Relaxed crystal structures

SrPdCu (Imma), relaxed in r2SCAN+rVV10:
{"group": "Imma", "cell": {"a": 5.26, "b": 5.676, "c": 7.663}, "sites": [["Sr", "4e", 0, 0.25, 0.6231], ["Pd", "4a", 0, 0, 0], ["Cu", "4c", 0.25, 0.25, 0.25]]}

KPtCu (P4/nmm), relaxed in r2SCAN+rVV10:
{"group": "P4/nmm", "origin": 2, "cell": {"a": 4.598, "c": 6.576}, "sites": [["Cu", "2a", 0.75, 0.25, 0], ["Pt", "2c", 0.25, 0.25, 0.1329], ["K", "2c", 0.25, 0.25, 0.6436]]}

KPtCu (Imma), relaxed in r2SCAN+rVV10:
{"group": "Imma", "cell": {"a": 5.391, "b": 5.466, "c": 7.459}, "sites": [["K", "4e", 0, 0.25, 0.6261], ["Pt", "4a", 0, 0, 0], ["Cu", "4c", 0.25, 0.25, 0.25]]}

BaCuAu (P63/mmc), relaxed in r2SCAN+rVV10:
{"group": "P6_3/mmc", "cell": {"a": 4.52, "c": 8.785}, "sites": [["Ba", "2a", 0, 0, 0], ["Cu", "2c", "1/3", "2/3", 0.25], ["Au", "2d", "1/3", "2/3", 0.75]]}

CuSiTe (P-3m1), relaxed in r2SCAN+rVV10:
{"group": "P-3m1", "cell": {"a": 4.183, "c": 9.116}, "sites": [["Si", "2d", "1/3", "2/3", 0.0294], ["Te", "2d", "1/3", "2/3", 0.3131], ["Cu", "2d", "1/3", "2/3", 0.6223]]}

CuScTe (P4/nmm), relaxed in r2SCAN+rVV10:
{"group": "P4/nmm", "origin": 2, "cell": {"a": 3.944, "c": 8.035}, "sites": [["Cu", "2a", 0.75, 0.25, 0], ["Sc", "2c", 0.25, 0.25, 0.2496], ["Te", "2c", 0.25, 0.25, 0.6444]]}

SrNiCu (P-3m1), relaxed in r2SCAN+rVV10:
{"group": "P-3m1", "cell": {"a": 4.027, "c": 9.736}, "sites": [["Sr", "2d", "1/3", "2/3", 0.3009], ["Ni", "2d", "1/3", "2/3", 0.9677], ["Cu", "2c", 0, 0, 0.1141]]}

SrNiCu (P-3m1), relaxed in PBEsol:
{"group": "P-3m1", "cell": {"a": 4.018, "c": 9.652}, "sites": [["Sr", "2d", "1/3", "2/3", 0.3004], ["Ni", "2d", "1/3", "2/3", 0.9683], ["Cu", "2c", 0, 0, 0.1154]]}

CuBTe (Fm-3), relaxed in r2SCAN+rVV10:
{"group": "Fm-3", "cell": {"a": 14.738}, "sites": [["B", "48h", 0, 0.0597, 0.097], ["Te", "48h", 0, 0.1197, 0.2396], ["Cu", "48h", 0, 0.2596, 0.1298]]}

CuPdTe (P4/nmm), relaxed in PBEsol:
{"group": "P4/nmm", "origin": 2, "cell": {"a": 3.98, "c": 6.492}, "sites": [["Cu", "2a", 0.75, 0.25, 0], ["Pd", "2c", 0.25, 0.25, 0.2747], ["Te", "2c", 0.25, 0.25, 0.7034]]}

BaPdCu (Imma), relaxed in r2SCAN+rVV10:
{"group": "Imma", "cell": {"a": 5.414, "b": 5.778, "c": 7.887}, "sites": [["Ba", "4e", 0, 0.25, 0.6238], ["Pd", "4a", 0, 0, 0], ["Cu", "4c", 0.25, 0.25, 0.25]]}

SrNiCu (Imma), relaxed in r2SCAN+rVV10:
{"group": "Imma", "cell": {"a": 5.215, "b": 5.354, "c": 7.45}, "sites": [["Sr", "4e", 0, 0.25, 0.6268], ["Ni", "4a", 0, 0, 0], ["Cu", "4c", 0.25, 0.25, 0.25]]}

BaRhCu (Imma), relaxed in r2SCAN+rVV10:
{"group": "Imma", "cell": {"a": 5.454, "b": 5.707, "c": 7.47}, "sites": [["Ba", "4e", 0, 0.25, 0.6287], ["Rh", "4a", 0, 0, 0], ["Cu", "4c", 0.25, 0.25, 0.25]]}

RaRhCu (Imma), relaxed in PBEsol:
{"group": "Imma", "cell": {"a": 5.537, "b": 5.745, "c": 7.591}, "sites": [["Ra", "4e", 0, 0.25, 0.626], ["Rh", "4a", 0, 0, 0], ["Cu", "4c", 0.25, 0.25, 0.25]]}

BaPdCu (P63/mmc), relaxed in r2SCAN+rVV10:
{"group": "P6_3/mmc", "cell": {"a": 4.376, "c": 8.875}, "sites": [["Ba", "2a", 0, 0, 0], ["Pd", "2c", "1/3", "2/3", 0.25], ["Cu", "2d", "1/3", "2/3", 0.75]]}

EuCuSb (P63/mmc), relaxed in r2SCAN+rVV10:
{"group": "P6_3/mmc", "cell": {"a": 4.448, "c": 8.451}, "sites": [["Eu", "2a", 0, 0, 0], ["Cu", "2c", "1/3", "2/3", 0.25], ["Sb", "2d", "1/3", "2/3", 0.75]]}

SrCuSb (P63/mmc), no spin, relaxed in r2SCAN+rVV10:
{"group": "P6_3/mmc", "cell": {"a": 4.493, "c": 8.807}, "sites": [["Sr", "2a", 0, 0, 0], ["Cu", "2c", "1/3", "2/3", 0.25], ["Sb", "2d", "1/3", "2/3", 0.75]]}
